Relaxed structures from a DFT study of N on C's site next to O on C's site in C (Fd-3m)

They can include metastable forms, forms that only their symmetry keeps from distorting, and reference structures, such as a clean host or a free molecule. Many lattices were held, and may come from another functional. Learned potentials proposed many of the starting structures, and made any amorphous part.

A supercell with the defect (214 C, 1 N and 1 O atoms, charge -1), relaxed in r2SCAN:
216
Lattice="0 0 10.6793 0 -10.6793 0 10.6793 0 0" pbc="T T T"
C 0.447 -10.234 0.444
C 4.003 -10.236 0.444
C 7.57 -10.233 0.444
C 5.8 -8.47 0.45
C 9.333 -8.464 0.445
C 2.224 -8.448 0.449
C 0.391 -6.697 0.445
C 7.56 -6.678 0.446
C 5.785 -4.894 0.445
C 9.322 -4.895 0.445
C 0.398 -3.093 0.436
C 4.019 -3.114 0.406
C 7.559 -3.112 0.442
C 2.225 -1.344 0.439
C 5.802 -1.318 0.438
C 9.334 -1.327 0.442
C 4.034 -6.685 0.497
O 1.78 -4.934 0.479
C 6.682 -9.355 1.336
C 3.116 -9.347 1.337
C 10.238 -9.343 1.335
C 4.928 -7.595 1.338
C 8.446 -7.572 1.339
C 1.345 -7.55 1.328
C 6.676 -5.787 1.338
C 10.196 -5.795 1.345
C 1.197 -4.018 1.321
C 4.887 -4.018 1.323
C 8.443 -4.003 1.336
C 3.116 -2.247 1.312
C 6.673 -2.223 1.332
C 10.212 -2.212 1.329
C 1.336 -0.45 1.331
C 4.896 -0.448 1.331
C 8.453 -0.442 1.333
N 3.315 -5.957 1.509
C 2.225 -10.239 2.223
C 5.785 -10.241 2.225
C 9.348 -10.236 2.225
C 4.013 -8.468 2.231
C 7.566 -8.463 2.229
C 0.453 -8.448 2.226
C 2.279 -6.685 2.235
C 5.801 -6.685 2.234
C 9.328 -6.682 2.231
C 0.392 -4.895 2.246
C 4.035 -4.948 2.235
C 7.56 -4.896 2.228
C 2.22 -3.162 2.173
C 5.779 -3.125 2.22
C 9.331 -3.113 2.226
C 0.442 -1.34 2.217
C 4 -1.348 2.213
C 7.562 -1.336 2.224
C 4.897 -9.353 3.118
C 1.338 -9.347 3.116
C 8.458 -9.348 3.116
C 3.117 -7.59 3.14
C 6.681 -7.572 3.122
C 10.236 -7.565 3.115
C 1.345 -5.778 3.1
C 4.929 -5.788 3.145
C 8.446 -5.788 3.122
C 3.109 -4.037 3.085
C 6.674 -4.006 3.117
C 10.208 -4.008 3.13
C 1.331 -2.248 3.092
C 4.891 -2.233 3.106
C 8.45 -2.224 3.115
C 3.115 -0.454 3.108
C 6.673 -0.449 3.114
C 10.236 -0.448 3.113
C 0.446 -10.237 4.002
C 4.005 -10.242 4.005
C 7.565 -10.237 4.005
C 2.23 -8.467 4.017
C 5.786 -8.46 4.009
C 9.348 -8.457 4.007
C 0.453 -6.677 3.998
C 4.013 -6.681 4.018
C 7.566 -6.679 4.012
C 2.224 -4.899 3.998
C 5.8 -4.9 4.02
C 9.333 -4.896 4.014
C 0.44 -3.121 4
C 4.002 -3.129 3.986
C 7.563 -3.115 4.004
C 2.225 -1.349 3.99
C 5.783 -1.34 4
C 9.344 -1.336 4.003
C 3.116 -9.35 4.9
C 6.675 -9.347 4.897
C 10.237 -9.346 4.896
C 1.338 -7.566 4.897
C 4.897 -7.568 4.904
C 8.458 -7.566 4.898
C 3.116 -5.787 4.897
C 6.682 -5.786 4.905
C 10.237 -5.785 4.894
C 1.335 -4.007 4.89
C 4.895 -4.009 4.892
C 8.452 -4.006 4.897
C 3.114 -2.234 4.883
C 6.673 -2.226 4.891
C 10.235 -2.225 4.891
C 1.336 -0.45 4.888
C 4.894 -0.449 4.892
C 8.455 -0.446 4.894
C 2.228 -10.233 5.782
C 5.784 -10.235 5.785
C 9.345 -10.234 5.784
C 0.446 -8.453 5.787
C 4.005 -8.455 5.792
C 7.565 -8.455 5.787
C 2.225 -6.673 5.789
C 5.785 -6.676 5.791
C 9.348 -6.675 5.785
C 0.447 -4.894 5.784
C 4.003 -4.894 5.785
C 7.569 -4.894 5.784
C 2.225 -3.117 5.78
C 5.784 -3.114 5.779
C 9.346 -3.114 5.782
C 0.446 -1.336 5.781
C 4.005 -1.337 5.777
C 7.564 -1.335 5.782
C 1.336 -9.338 6.679
C 4.894 -9.342 6.679
C 8.455 -9.344 6.675
C 3.115 -7.558 6.684
C 6.673 -7.563 6.679
C 10.236 -7.563 6.678
C 1.336 -5.781 6.679
C 4.896 -5.781 6.677
C 8.452 -5.783 6.672
C 3.115 -4.002 6.674
C 6.682 -4.005 6.663
C 10.235 -4.002 6.673
C 1.337 -2.221 6.67
C 4.894 -2.224 6.668
C 8.456 -2.223 6.671
C 3.113 -0.437 6.666
C 6.674 -0.444 6.674
C 10.236 -0.443 6.673
C 5.801 -4.888 7.548
C 2.229 -1.319 7.548
C 0.446 -10.231 7.565
C 4.005 -10.227 7.566
C 7.564 -10.233 7.564
C 5.782 -8.45 7.569
C 9.344 -8.453 7.565
C 2.225 -8.441 7.578
C 0.441 -6.667 7.569
C 4 -6.663 7.578
C 7.562 -6.674 7.566
C 2.224 -4.889 7.573
C 9.334 -4.893 7.556
C 0.449 -3.113 7.566
C 4.008 -3.112 7.557
C 7.564 -3.111 7.557
C 5.783 -1.332 7.562
C 9.346 -1.332 7.561
C 10.211 -5.779 8.442
C 4.921 -4.01 8.43
C 8.446 -4 8.448
C 3.108 -2.204 8.433
C 3.113 -9.333 8.464
C 6.673 -9.341 8.456
C 10.235 -9.341 8.454
C 4.891 -7.555 8.463
C 8.449 -7.565 8.453
C 1.331 -7.542 8.477
C 3.114 -5.761 8.477
C 6.672 -5.781 8.453
C 1.336 -4.002 8.463
C 6.677 -2.22 8.45
C 10.234 -2.222 8.452
C 1.337 -0.44 8.45
C 4.894 -0.439 8.454
C 8.456 -0.442 8.453
C 2.225 -10.23 9.346
C 5.784 -10.229 9.344
C 9.345 -10.233 9.343
C 7.563 -8.454 9.344
C 9.33 -6.677 9.342
C 0.396 -4.886 9.322
C 4.019 -4.855 9.344
C 7.559 -4.893 9.342
C 2.263 -3.109 9.339
C 5.794 -3.108 9.338
C 9.329 -3.107 9.337
C 0.449 -1.336 9.342
C 4.009 -1.327 9.341
C 7.564 -1.328 9.34
C 0.44 -8.451 9.35
C 4.002 -8.436 9.359
C 5.778 -6.669 9.354
C 2.218 -6.625 9.39
C 3.278 -3.856 10.09
C 1.335 -9.34 10.236
C 4.895 -9.341 10.239
C 8.452 -9.347 10.236
C 6.674 -7.567 10.236
C 10.207 -7.581 10.238
C 1.194 -5.773 10.247
C 4.887 -5.772 10.249
C 8.443 -5.786 10.233
C 6.675 -4.001 10.232
C 10.2 -3.994 10.224
C 1.337 -2.233 10.231
C 4.923 -2.2 10.239
C 8.446 -2.218 10.23
C 3.115 -0.444 10.232
C 6.682 -0.433 10.235
C 10.235 -0.443 10.232
C 3.108 -7.534 10.267
